Relaxed point defects in Na3Ca3AlP4 (P63mc)

Each is one defect in a periodic cell, named by the atoms that it adds and removes. Nearby atoms may have rearranged, and its site needn't be the most stable one. Unless it was free, the lattice is the bulk crystal's, which may come from another functional.

Zn in place of one Al atom (Al5Ca18Na18P24Zn, charge +2, atomic moments summing to 0.5 μB), relaxed in r2SCAN:
66
Lattice="9.1582 0 -7.0246 -4.5791 7.9313 -7.0246 4.5791 7.9313 7.0246" pbc="T T T"
Na 4.62 5.849 -10.598
Na 6.481 8.948 -10.627
Na 2.728 8.957 -10.562
P 1.947 6.381 -9.929
P 7.243 6.397 -9.822
P 4.633 10.856 -9.823
Ca 0.023 8.294 -8.258
Ca 7.298 11.596 -8.321
Ca 6.534 3.791 -8.236
Na 6.498 6.851 -7.064
Na 4.591 9.826 -7.096
Na 2.742 6.857 -7.044
P 0.029 5.294 -6.737
P 9.128 5.306 -6.597
P -1.941 9.392 -6.35
P 9.144 12.794 -6.367
P 6.523 1.536 -6.302
P 1.952 9.429 -6.322
P 7.23 9.434 -6.255
P 4.65 4.959 -6.222
Al 4.587 2.7 -5.558
Al -0.021 10.514 -5.602
Al 9.216 10.561 -5.609
Ca 2.544 12.065 -4.768
Ca 7.243 4.071 -4.704
Ca 1.94 4.191 -4.711
Ca 0.031 7.491 -4.735
Ca 9.263 7.571 -4.71
Ca 6.718 11.952 -4.589
Na 2.752 8.965 -3.567
Na 4.606 5.713 -3.358
Na 6.479 8.956 -3.338
P 4.607 2.629 -3.153
P 0.042 10.528 -3.178
P 9.142 10.592 -3.169
P 4.578 10.974 -2.914
P 2.654 14.327 -2.899
P 0.011 3.058 -2.77
P 1.958 6.401 -2.774
P 11.206 6.439 -2.818
Zn 9.362 5.172 -2.322
P 7.286 6.365 -2.153
Al 4.593 13.2 -2.154
Al 0.022 5.287 -2.026
Ca 1.963 11.672 -1.26
Ca 2.649 3.709 -1.226
Ca 6.519 3.674 -1.201
Ca 0.032 8.32 -1.231
Ca 9.203 8.409 -1.193
Ca 7.266 11.773 -1.166
P 8.363 5.757 -0.186
Na 12.048 6.95 -0.102
Na 4.595 10.189 -0.071
Na 1.893 14.75 -0.075
Na 0.007 2.149 0.006
Na 2.651 6.8 -0.006
Na 5.999 7.12 0.378
P 4.512 4.825 0.722
P 1.992 9.443 0.709
P 7.207 9.571 0.723
Ca 1.976 4.132 2.274
Ca 9.126 7.62 2.27
Ca 2.69 12.112 2.296
Na 4.603 5.734 3.517
Na 2.794 9.026 3.499
Na 6.451 9.036 3.554

Zn in place of one Al atom (Al11Ca36Na36P48Zn, charge -1), relaxed in r2SCAN:
132
Lattice="-13.7373 -7.9313 0 0 -15.8625 0 -9.1582 0 14.0493" pbc="T T T"
Na -13.735 -21.632 0.021
Na -11.033 -16.944 0.019
Na -7.291 -16.939 -0.001
Na -2.706 -9.011 0.016
P -13.738 -18.504 0.36
P -9.158 -10.572 0.356
P -4.582 -2.64 0.374
P -9.15 -18.911 0.701
P -11.793 -14.328 0.699
P -6.527 -14.339 0.716
P -2.645 -14.342 0.701
P -13.731 -10.969 0.713
P -4.59 -10.977 0.699
P -11.09 -6.415 0.696
P -7.216 -6.415 0.714
P -1.942 -6.399 0.699
Al -13.737 -13.22 1.452
Al -4.578 -13.214 1.454
Al -9.162 -5.285 1.454
Ca -11.82 -19.609 2.331
Ca -13.738 -16.288 2.331
Ca -4.583 -16.265 2.301
Ca -11.097 -11.689 2.303
Ca -7.224 -11.694 2.303
Ca -1.919 -11.679 2.333
Ca -9.155 -8.336 2.303
Ca -6.516 -3.766 2.299
Ca -2.642 -3.759 2.298
Na -15.59 -22.724 3.482
Na -9.155 -17.999 3.483
Na -11.007 -14.788 3.48
Na -7.292 -14.783 3.516
Na -13.742 -10.084 3.507
Na -4.584 -10.067 3.482
Na -11.873 -6.856 3.479
Na -6.444 -6.853 3.512
Na -2.724 -6.854 3.482
P -13.74 -13.229 3.871
P -4.569 -13.21 3.873
P -9.167 -5.278 3.874
P -13.735 -20.799 4.191
P -15.725 -17.356 4.193
P -11.748 -17.354 4.191
P -6.52 -17.386 4.221
P -9.159 -12.815 4.226
P -16.376 -9.452 4.222
P -11.101 -9.451 4.222
P -7.218 -9.451 4.225
P -4.579 -4.883 4.223
Zn -13.735 -18.504 4.898
Al -9.159 -10.572 4.967
Al -4.579 -2.642 4.969
Ca -16.276 -19.969 5.789
Ca -11.196 -19.971 5.794
Ca -13.739 -15.571 5.789
Ca -4.562 -15.434 5.806
Ca -15.666 -12.121 5.807
Ca -11.811 -12.122 5.807
Ca -6.492 -12.093 5.808
Ca -9.175 -7.504 5.806
Ca -7.244 -4.163 5.808
Na -16.473 -16.922 6.98
Na -11.008 -16.929 6.979
Na -7.286 -16.933 7
Na -9.16 -13.705 7.009
Na -15.598 -9.01 7.001
Na -11.871 -9.011 7.006
Na -6.448 -9.002 7.007
Na -13.734 -5.795 6.984
Na -4.585 -5.775 7.008
P -13.743 -18.504 7.405
P -18.315 -10.572 7.388
P -9.161 -10.572 7.386
P -16.367 -22.264 7.731
P -18.308 -18.901 7.733
P -15.68 -14.345 7.731
P -11.798 -14.349 7.734
P -6.515 -14.334 7.728
P -13.737 -10.982 7.731
P -11.105 -6.405 7.734
P -7.224 -6.403 7.728
P -9.161 -3.038 7.732
Al -18.305 -21.141 8.469
Al -13.739 -13.231 8.471
Al -9.17 -5.278 8.47
Ca -15.653 -19.607 9.31
Ca -13.737 -16.295 9.309
Ca -16.377 -11.694 9.318
Ca -11.096 -11.694 9.32
Ca -7.222 -11.69 9.319
Ca -18.314 -8.33 9.318
Ca -9.161 -8.336 9.319
Ca -6.52 -3.76 9.317
Ca -11.825 -3.745 9.3
Na -18.318 -18.015 10.522
Na -20.183 -14.784 10.517
Na -16.444 -14.788 10.51
Na -11.03 -14.789 10.522
Na -7.289 -14.781 10.525
Na -13.74 -10.087 10.527
Na -15.594 -6.846 10.507
Na -11.869 -6.846 10.52
Na -9.165 -2.152 10.517
P -18.323 -21.149 10.893
P -13.738 -13.212 10.895
P -9.156 -5.288 10.894
P -20.954 -17.382 11.248
P -18.314 -12.818 11.241
P -9.161 -12.818 11.249
P -20.26 -9.453 11.24
P -11.101 -9.45 11.248
P -16.375 -9.448 11.24
P -15.68 -17.382 11.262
P -11.796 -17.385 11.262
P -13.735 -4.883 11.26
Al -13.738 -18.504 12.005
Al -18.316 -10.574 11.983
Al -9.159 -10.574 11.989
Ca -20.253 -20.032 12.844
Ca -16.379 -20.035 12.838
Ca -13.742 -15.452 12.839
Ca -20.962 -12.099 12.833
Ca -15.673 -12.104 12.834
Ca -11.803 -12.098 12.846
Ca -18.313 -7.518 12.829
Ca -9.156 -7.521 12.846
Ca -11.093 -4.164 12.842
Na -11.027 -16.938 14.048
Na -18.319 -13.711 14.033
Na -21.027 -9.005 14.031
Na -15.602 -9.005 14.026
Na -13.742 -5.777 14.043

Zn in place of one Al atom (Al11Ca36Na36P48Zn, atomic moments summing to 0.5 μB), relaxed in r2SCAN:
132
Lattice="-13.7373 -7.9313 0 0 -15.8625 0 -9.1582 0 14.0493" pbc="T T T"
Na -11.034 -16.94 0.012
Na -7.289 -16.94 0
Na -0.004 -13.704 0.008
Na -2.703 -9.013 0.016
Na -1.862 -1.076 0.001
P -13.733 -18.509 0.375
P -9.158 -10.574 0.362
P -4.584 -2.644 0.358
P -9.157 -18.906 0.71
P -11.797 -14.336 0.709
P -6.524 -14.344 0.712
P -2.641 -14.341 0.707
P -13.735 -10.973 0.713
P -4.583 -10.982 0.701
P -11.1 -6.41 0.708
P -7.219 -6.408 0.712
P -1.939 -6.403 0.703
Al -13.738 -13.217 1.459
Al -4.581 -13.219 1.457
Al -9.164 -5.285 1.456
Ca -11.803 -19.622 2.327
Ca -13.738 -16.265 2.33
Ca -4.579 -16.268 2.305
Ca -11.096 -11.696 2.305
Ca -7.222 -11.695 2.304
Ca -1.941 -11.691 2.327
Ca -9.156 -8.342 2.304
Ca -6.516 -3.764 2.309
Ca -2.641 -3.765 2.3
Na -15.604 -22.728 3.497
Na -9.146 -18.009 3.509
Na -11.009 -14.783 3.502
Na -7.292 -14.786 3.514
Na -13.738 -10.082 3.507
Na -4.587 -10.077 3.491
Na -11.867 -6.866 3.508
Na -6.441 -6.858 3.513
Na -2.726 -6.85 3.493
P -13.738 -13.231 3.877
P -4.568 -13.214 3.876
P -9.168 -5.281 3.873
P -13.737 -20.8 4.226
P -15.726 -17.358 4.204
P -11.75 -17.361 4.225
P -6.515 -17.384 4.223
P -9.152 -12.815 4.226
P -16.374 -9.46 4.221
P -11.097 -9.459 4.223
P -7.221 -9.451 4.224
P -4.583 -4.884 4.223
Zn -13.743 -18.501 4.859
Al -9.158 -10.576 4.975
Al -4.577 -2.645 4.972
Ca -16.298 -19.977 5.797
Ca -11.175 -19.987 5.801
Ca -13.742 -15.55 5.796
Ca -4.566 -15.443 5.813
Ca -15.668 -12.118 5.813
Ca -11.808 -12.119 5.811
Ca -6.501 -12.096 5.811
Ca -9.169 -7.514 5.816
Ca -7.235 -4.166 5.814
Na -16.476 -16.923 7.005
Na -10.995 -16.928 7.014
Na -7.287 -16.941 7.014
Na -9.163 -13.706 7.009
Na -15.605 -9.012 7.007
Na -11.868 -9.014 7.012
Na -6.45 -9.006 7.007
Na -13.738 -5.823 7.008
Na -4.581 -5.774 7.012
P -13.732 -18.515 7.395
P -18.316 -10.575 7.393
P -9.159 -10.575 7.398
P -16.371 -22.267 7.741
P -18.31 -18.9 7.742
P -15.679 -14.35 7.741
P -11.798 -14.349 7.741
P -6.522 -14.339 7.735
P -13.737 -10.977 7.737
P -11.104 -6.409 7.741
P -7.217 -6.409 7.734
P -9.16 -3.045 7.741
Al -18.317 -21.145 8.467
Al -13.739 -13.222 8.471
Al -9.162 -5.287 8.473
Ca -15.678 -19.634 9.323
Ca -13.727 -16.264 9.323
Ca -16.379 -11.694 9.323
Ca -11.1 -11.693 9.33
Ca -7.223 -11.694 9.328
Ca -18.318 -8.339 9.323
Ca -9.158 -8.335 9.33
Ca -11.795 -3.767 9.325
Ca -6.518 -3.763 9.325
Na -18.321 -18.017 10.531
Na -20.186 -14.785 10.524
Na -16.446 -14.784 10.527
Na -11.019 -14.784 10.525
Na -7.287 -14.784 10.531
Na -13.741 -10.087 10.528
Na -15.598 -6.858 10.521
Na -11.865 -6.855 10.531
Na -9.16 -2.154 10.529
P -18.313 -21.148 10.901
P -13.738 -13.222 10.899
P -9.159 -5.286 10.899
P -15.678 -17.387 11.245
P -18.317 -12.821 11.25
P -20.953 -17.384 11.258
P -11.792 -17.383 11.255
P -9.156 -12.818 11.259
P -20.258 -9.452 11.252
P -16.375 -9.452 11.252
P -11.103 -9.455 11.258
P -13.738 -4.89 11.254
Al -13.734 -18.507 11.984
Al -18.317 -10.578 11.991
Al -9.16 -10.573 11.996
Ca -20.26 -20.026 12.841
Ca -16.375 -20.033 12.837
Ca -13.735 -15.454 12.839
Ca -20.963 -12.1 12.839
Ca -15.678 -12.105 12.839
Ca -11.802 -12.1 12.84
Ca -18.314 -7.531 12.837
Ca -9.16 -7.518 12.841
Ca -11.09 -4.17 12.841
Na -18.323 -13.71 14.042
Na -21.03 -9.011 14.045
Na -15.603 -9.01 14.041
Na -13.736 -5.78 14.046

Cu in place of one Al atom (Al5Ca18CuNa18P24, charge -2), relaxed in r2SCAN:
66
Lattice="9.1582 0 -7.0246 -4.5791 7.9313 -7.0246 4.5791 7.9313 7.0246" pbc="T T T"
Na 2.723 8.999 -10.569
Na 6.428 9.001 -10.554
Na 4.576 5.763 -10.507
P 4.572 10.919 -9.867
P 1.94 6.408 -9.792
P 7.218 6.409 -9.807
Ca 7.017 11.807 -8.27
Ca 6.502 3.705 -8.221
Ca 0.053 8.385 -8.24
Na 4.582 10.027 -7.112
Na 9.162 2.193 -6.951
Na 2.705 6.839 -7.025
Na 6.474 6.825 -6.958
Na -2.697 6.855 -7.022
P 9.158 5.286 -6.654
P 4.581 13.215 -6.656
P 0.003 5.286 -6.623
P 6.503 1.489 -6.322
P 4.561 4.858 -6.338
P -1.914 9.453 -6.338
P 1.967 9.456 -6.283
P 7.197 9.48 -6.32
P 9.146 12.836 -6.283
Al 4.584 2.618 -5.563
Al 0.015 10.591 -5.563
Al 9.134 10.579 -5.564
Ca 1.946 4.152 -4.706
Ca 0.01 7.54 -4.709
Ca 2.687 12.12 -4.749
Ca 6.475 12.123 -4.749
Ca 7.257 4.192 -4.649
Ca 9.161 7.476 -4.648
Na 4.581 5.793 -3.529
Na 2.708 9.015 -3.483
Na 6.432 8.999 -3.543
P 4.588 2.666 -3.144
P 9.174 10.547 -3.145
P -0.031 10.564 -3.145
P -0.001 3.044 -2.78
P 1.942 6.41 -2.781
P 7.169 6.438 -2.841
P 11.157 6.434 -2.842
P 4.581 10.978 -2.766
P 2.639 14.334 -2.765
Cu 9.163 5.29 -2.188
Al 0.001 5.287 -2.038
Al 4.582 13.218 -2.017
Ca 2.695 3.777 -1.193
Ca 6.723 3.882 -1.247
Ca 9.159 8.105 -1.245
Ca -0.039 8.374 -1.191
Ca 7.234 11.624 -1.219
Ca 1.869 11.714 -1.221
Na 6.399 6.879 -0.08
Na 11.909 6.873 -0.082
Na 4.569 10.096 0.001
Na 2.675 6.836 0.076
P 4.615 4.886 0.703
P 7.203 9.432 0.744
P 1.927 9.481 0.686
Ca 9.157 7.473 2.274
Ca 2.625 12.098 2.318
Ca 1.896 4.19 2.375
Na 4.584 5.787 3.478
Na 2.729 8.996 3.493
Na 6.465 9.008 3.551

Cu in place of one Al atom (Al5Ca18CuNa18P24, atomic moments summing to 1.1 μB), relaxed in r2SCAN:
66
Lattice="9.1582 0 -7.0246 -4.5791 7.9313 -7.0246 4.5791 7.9313 7.0246" pbc="T T T"
Na 2.745 8.993 -10.552
Na 6.436 8.979 -10.555
Na 4.579 5.776 -10.535
P 1.937 6.406 -9.83
P 7.223 6.398 -9.823
P 4.608 10.95 -9.813
Ca 6.511 3.742 -8.23
Ca 0.026 8.36 -8.242
Ca 7.119 11.73 -8.246
Na -2.703 6.853 -7.031
Na 2.718 6.851 -7.035
Na 6.452 6.853 -7.039
Na 4.574 10.042 -7.031
P 0.005 5.288 -6.655
P 9.16 5.284 -6.65
P 4.57 13.24 -6.714
P 6.526 1.509 -6.315
P 4.589 4.895 -6.307
P -1.928 9.452 -6.326
P 1.953 9.462 -6.303
P 7.205 9.454 -6.306
P 9.145 12.816 -6.311
Al 4.594 2.647 -5.573
Al 0.003 10.579 -5.571
Al 9.149 10.57 -5.568
Ca 1.946 4.169 -4.72
Ca 7.243 4.176 -4.686
Ca 0.005 7.523 -4.717
Ca 9.146 7.524 -4.716
Ca 2.637 12.107 -4.722
Ca 6.517 12.097 -4.726
Na 4.586 5.795 -3.502
Na 2.72 9.008 -3.51
Na 6.439 9.017 -3.504
P 4.622 2.664 -3.151
P -0.014 10.582 -3.149
P 9.153 10.558 -3.145
P 0.008 3.041 -2.794
P 1.942 6.408 -2.792
P 7.235 6.434 -2.76
P 11.054 6.384 -2.791
P 4.575 10.986 -2.804
P 2.637 14.342 -2.801
Cu 9.119 5.232 -2.11
Al 0.004 5.282 -2.046
Al 4.578 13.222 -2.049
Ca 2.672 3.765 -1.215
Ca 6.596 3.807 -1.208
Ca 9.149 8.21 -1.213
Ca -0.015 8.352 -1.215
Ca 1.91 11.697 -1.214
Ca 7.233 11.672 -1.209
Na 0.01 2.159 0.007
Na 2.697 6.851 0.002
Na 6.393 6.888 0.006
Na 11.907 6.866 -0.009
Na 4.575 10.093 -0.008
P 4.586 4.893 0.719
P 1.94 9.454 0.715
P 7.218 9.46 0.732
Ca 1.924 4.148 2.317
Ca 9.16 7.537 2.297
Ca 2.646 12.093 2.31
Na 4.568 5.769 3.512
Na 2.69 9.016 3.537
Na 6.439 9.004 3.516

Cu in place of one Al atom (Al5Ca18CuNa18P24, charge +2, atomic moments summing to 1 μB), relaxed in r2SCAN:
66
Lattice="9.1582 0 -7.0246 -4.5791 7.9313 -7.0246 4.5791 7.9313 7.0246" pbc="T T T"
Na 4.589 5.796 -10.543
Na 2.713 9.01 -10.516
Na 6.451 9.006 -10.53
P 1.946 6.403 -9.849
P 7.222 6.407 -9.828
P 4.581 11.038 -9.775
Ca 6.521 3.767 -8.258
Ca -0.006 8.334 -8.232
Ca 7.182 11.709 -8.222
Na 6.441 6.857 -7.056
Na -2.719 6.86 -7.025
Na 2.715 6.853 -7.032
Na 4.57 10.043 -6.955
Na 7.338 14.807 -6.975
P -0.003 5.277 -6.689
P 9.15 5.285 -6.656
P 4.567 13.225 -6.725
P 6.535 1.524 -6.31
P 4.594 4.897 -6.307
P 7.204 9.441 -6.3
P -1.956 9.455 -6.301
P 1.939 9.461 -6.314
P 9.153 12.807 -6.311
Al 4.588 2.651 -5.591
Al -0.013 10.571 -5.593
Al 9.163 10.557 -5.595
Ca 1.942 4.173 -4.73
Ca 7.204 4.162 -4.737
Ca -0.003 7.512 -4.738
Ca 9.16 7.527 -4.745
Ca 2.589 12.082 -4.699
Ca 6.559 12.074 -4.702
Na 4.578 5.769 -3.499
Na 2.726 8.992 -3.519
Na 6.449 9.005 -3.48
P 4.607 2.648 -3.16
P 9.138 10.542 -3.16
P -0.013 10.601 -3.157
P 0.005 3.045 -2.808
P 1.943 6.406 -2.808
P 11.049 6.374 -2.753
P 4.575 10.976 -2.827
P 2.642 14.342 -2.817
P 7.269 6.37 -2.744
Al 0.006 5.283 -2.068
Al 4.584 13.217 -2.091
Cu 9.164 5.29 -2.034
Ca 2.647 3.76 -1.221
Ca 6.562 3.793 -1.202
Ca 0 8.325 -1.223
Ca 9.161 8.283 -1.192
Ca 1.943 11.698 -1.207
Ca 7.217 11.695 -1.206
Na 0.003 2.152 -0.031
Na 2.707 6.849 -0.026
Na 4.578 10.08 -0.001
Na 6.405 6.886 0.063
P 4.58 4.896 0.723
P 1.947 9.435 0.719
P 7.226 9.455 0.711
Ca 1.945 4.164 2.275
Ca 9.167 7.564 2.32
Ca 2.647 12.094 2.301
Na 4.573 5.781 3.535
Na 2.705 9.012 3.531
Na 6.416 8.996 3.496

Cu in place of one Al atom (Al5Ca18CuNa18P24, charge -1, atomic moments summing to 0.5 μB), relaxed in r2SCAN:
66
Lattice="9.1582 0 -7.0246 -4.5791 7.9313 -7.0246 4.5791 7.9313 7.0246" pbc="T T T"
Na 2.74 8.993 -10.55
Na 4.581 5.772 -10.519
Na 6.432 8.993 -10.548
P 1.935 6.403 -9.827
P 7.221 6.405 -9.813
P 4.579 10.94 -9.829
Ca 7.077 11.773 -8.267
Ca 6.507 3.72 -8.227
Ca 0.038 8.372 -8.232
Na 4.581 10.017 -7.074
Na 9.169 2.175 -6.993
Na -2.694 6.848 -7.031
Na 2.699 6.84 -7.033
Na 6.461 6.831 -6.997
P 4.57 13.228 -6.713
P 0.003 5.28 -6.641
P 9.159 5.286 -6.64
P 6.516 1.507 -6.31
P 4.57 4.878 -6.323
P -1.928 9.448 -6.329
P 1.961 9.457 -6.293
P 7.199 9.462 -6.305
P 9.145 12.825 -6.296
Al 4.582 2.634 -5.571
Al 0.004 10.582 -5.574
Al 9.144 10.572 -5.569
Ca 1.943 4.158 -4.706
Ca 7.235 4.172 -4.665
Ca 0.007 7.531 -4.718
Ca 9.164 7.503 -4.666
Ca 2.642 12.106 -4.742
Ca 6.507 12.105 -4.744
Na 4.574 5.78 -3.502
Na 2.714 9.005 -3.496
Na 6.425 9 -3.517
P -0.017 10.569 -3.15
P 4.591 2.651 -3.15
P 9.16 10.55 -3.148
P -0.001 3.049 -2.784
P 1.937 6.41 -2.786
P 7.189 6.421 -2.784
P 11.135 6.423 -2.798
P 4.577 10.986 -2.803
P 2.644 14.335 -2.796
Cu 9.165 5.287 -2.159
Al 0.003 5.287 -2.033
Al 4.581 13.219 -2.037
Ca 2.687 3.77 -1.2
Ca 6.671 3.846 -1.239
Ca 9.161 8.16 -1.234
Ca -0.029 8.363 -1.198
Ca 7.232 11.645 -1.216
Ca 1.884 11.709 -1.22
Na 2.688 6.85 0.032
Na 6.387 6.888 -0.036
Na 11.926 6.889 -0.048
Na 4.569 10.105 -0.012
P 4.598 4.89 0.714
P 7.206 9.445 0.731
P 1.938 9.468 0.703
Ca 9.154 7.518 2.28
Ca 2.633 12.095 2.317
Ca 1.92 4.175 2.365
Na 4.579 5.801 3.499
Na 2.73 9.002 3.519
Na 6.445 9.011 3.533

Cu in place of one Al atom (Al5Ca18CuNa18P24, charge +1, atomic moments summing to 1.6 μB), relaxed in r2SCAN:
66
Lattice="9.1582 0 -7.0246 -4.5791 7.9313 -7.0246 4.5791 7.9313 7.0246" pbc="T T T"
Na 4.58 5.787 -10.542
Na 2.714 9.008 -10.529
Na 6.454 9.01 -10.529
P 1.943 6.405 -9.83
P 7.217 6.406 -9.827
P 4.577 11.033 -9.79
Ca 6.512 3.752 -8.25
Ca 0.005 8.347 -8.23
Ca 7.174 11.717 -8.226
Na 6.442 6.854 -7.054
Na -2.714 6.859 -7.025
Na 2.714 6.851 -7.029
Na 4.575 10.045 -7
Na 7.324 14.796 -7.009
P -0.001 5.28 -6.668
P 9.159 5.286 -6.658
P 4.577 13.21 -6.703
P 6.532 1.512 -6.308
P 4.589 4.887 -6.309
P 7.203 9.447 -6.308
P -1.951 9.46 -6.304
P 1.944 9.464 -6.306
P 9.148 12.813 -6.306
Al 4.588 2.642 -5.574
Al -0.007 10.579 -5.574
Al 9.154 10.565 -5.578
Ca 1.935 4.171 -4.726
Ca 7.217 4.168 -4.739
Ca -0.002 7.515 -4.73
Ca 9.16 7.523 -4.739
Ca 2.619 12.09 -4.7
Ca 6.535 12.084 -4.703
Na 4.575 5.771 -3.509
Na 2.722 9.002 -3.513
Na 6.443 9.006 -3.509
P 4.61 2.652 -3.154
P 9.147 10.54 -3.155
P -0.02 10.597 -3.151
P 0.005 3.044 -2.806
P 1.941 6.407 -2.805
P 7.261 6.379 -2.774
P 11.054 6.381 -2.775
P 4.577 10.976 -2.804
P 2.643 14.343 -2.804
Al 0.002 5.285 -2.057
Al 4.582 13.217 -2.057
Cu 9.159 5.293 -2.027
Ca 2.656 3.761 -1.22
Ca 6.564 3.793 -1.201
Ca -0.006 8.343 -1.222
Ca 9.16 8.281 -1.199
Ca 1.926 11.696 -1.208
Ca 7.225 11.679 -1.207
Na 0 2.151 -0.032
Na 2.712 6.852 -0.027
Na 6.414 6.875 0.022
Na 4.576 10.08 -0.001
P 4.584 4.897 0.717
P 1.94 9.443 0.718
P 7.225 9.445 0.717
Ca 1.936 4.166 2.284
Ca 9.165 7.538 2.317
Ca 2.648 12.099 2.302
Na 4.581 5.778 3.519
Na 2.708 9.014 3.522
Na 6.433 8.999 3.503

Ni in place of one Al atom (Al5Ca18Na18NiP24, charge -1, atomic moments summing to 1.4 μB), loosely relaxed in r2SCAN:
66
Lattice="9.1582 0 -7.0246 -4.5791 7.9313 -7.0246 4.5791 7.9313 7.0246" pbc="T T T"
Na 2.744 8.993 -10.556
Na 4.574 5.762 -10.535
Na 6.432 8.987 -10.549
P 1.936 6.407 -9.821
P 7.219 6.398 -9.823
P 4.595 10.961 -9.814
Ca 7.083 11.77 -8.251
Ca 6.509 3.725 -8.225
Ca 0.03 8.368 -8.246
Na -2.694 6.85 -7.031
Na 2.712 6.846 -7.038
Na 6.456 6.84 -7.02
Na 4.573 10.047 -7.048
P 9.159 5.281 -6.66
P 4.579 13.226 -6.732
P 0.007 5.286 -6.643
P 6.525 1.508 -6.31
P 4.577 4.881 -6.318
P -1.923 9.453 -6.328
P 1.95 9.456 -6.299
P 7.204 9.459 -6.312
P 9.154 12.821 -6.305
Al 4.594 2.637 -5.565
Al 0.005 10.587 -5.562
Al 9.142 10.574 -5.562
Ca 1.952 4.164 -4.707
Ca 7.247 4.182 -4.672
Ca 0.006 7.531 -4.71
Ca 9.152 7.502 -4.685
Ca 2.663 12.126 -4.748
Ca 6.493 12.111 -4.748
Na 4.595 5.81 -3.51
Na 2.715 9.016 -3.508
Na 6.438 9.009 -3.516
P 4.613 2.668 -3.143
P -0.02 10.57 -3.145
P 9.166 10.554 -3.142
P 0.005 3.038 -2.792
P 1.945 6.411 -2.788
P 7.232 6.427 -2.777
P 11.06 6.39 -2.791
P 4.576 10.987 -2.797
P 2.638 14.339 -2.797
Ni 9.124 5.247 -2.118
Al 0.003 5.282 -2.047
Al 4.578 13.222 -2.038
Ca 2.679 3.773 -1.206
Ca 6.615 3.83 -1.203
Ca 9.163 8.153 -1.223
Ca -0.023 8.361 -1.205
Ca 1.894 11.699 -1.221
Ca 7.24 11.656 -1.224
Na 0.013 2.163 0.016
Na 2.688 6.854 0.029
Na 6.415 6.884 -0.018
Na 11.917 6.87 -0.032
Na 4.57 10.096 -0.012
P 4.589 4.897 0.722
P 1.935 9.468 0.706
P 7.214 9.46 0.732
Ca 1.912 4.173 2.347
Ca 9.165 7.505 2.271
Ca 2.638 12.086 2.315
Na 4.552 5.782 3.516
Na 2.695 8.992 3.529
Na 6.453 9.006 3.515

Ni in place of one Al atom (Al5Ca18Na18NiP24, charge +1, atomic moments summing to 1.2 μB), relaxed in r2SCAN:
66
Lattice="9.1582 0 -7.0246 -4.5791 7.9313 -7.0246 4.5791 7.9313 7.0246" pbc="T T T"
Na 4.588 5.785 -10.56
Na 2.725 9.027 -10.499
Na 6.445 9.009 -10.525
P 1.943 6.402 -9.865
P 7.221 6.402 -9.835
P 4.586 11.066 -9.758
Ca 6.516 3.759 -8.249
Ca -0.007 8.348 -8.242
Ca 7.189 11.696 -8.226
Na 6.448 6.849 -7.074
Na 2.715 6.853 -7.045
Na 4.569 10.036 -6.98
Na 7.34 14.809 -6.985
P 4.553 13.244 -6.812
P 0.001 5.282 -6.69
P 9.153 5.287 -6.652
P 6.538 1.53 -6.3
P 4.598 4.904 -6.299
P 7.207 9.431 -6.291
P -1.956 9.453 -6.301
P 1.933 9.458 -6.32
P 9.156 12.802 -6.321
Al 4.588 2.658 -5.576
Al -0.015 10.571 -5.575
Al 9.164 10.557 -5.576
Ca 1.937 4.178 -4.73
Ca 7.218 4.164 -4.723
Ca -0.004 7.514 -4.732
Ca 9.162 7.518 -4.725
Ca 2.589 12.092 -4.717
Ca 6.549 12.071 -4.72
Na 4.586 5.765 -3.484
Na 2.718 8.998 -3.534
Na 6.464 8.991 -3.463
P 4.602 2.649 -3.155
P 9.141 10.55 -3.153
P -0.009 10.588 -3.149
P 0.003 3.045 -2.805
P 1.941 6.407 -2.807
P 4.576 10.982 -2.847
P 2.641 14.343 -2.834
P 7.3 6.348 -2.697
P 11.024 6.355 -2.722
Al 0.004 5.285 -2.056
Al 4.58 13.219 -2.087
Ni 9.167 5.28 -2.049
Ca 2.65 3.755 -1.218
Ca 6.551 3.787 -1.2
Ca 0.002 8.334 -1.224
Ca 9.165 8.292 -1.192
Ca 1.935 11.687 -1.213
Ca 7.227 11.698 -1.207
Na 0.004 2.156 -0.032
Na 2.706 6.845 -0.034
Na 4.576 10.09 -0.02
Na 1.871 14.786 -0.015
Na 6.396 6.89 0.065
P 4.567 4.894 0.732
P 1.948 9.431 0.727
P 7.223 9.468 0.708
Ca 1.936 4.166 2.293
Ca 9.168 7.569 2.307
Ca 2.657 12.089 2.299
Na 2.7 9.002 3.546
Na 6.42 9.007 3.489
Na 4.555 5.772 3.555
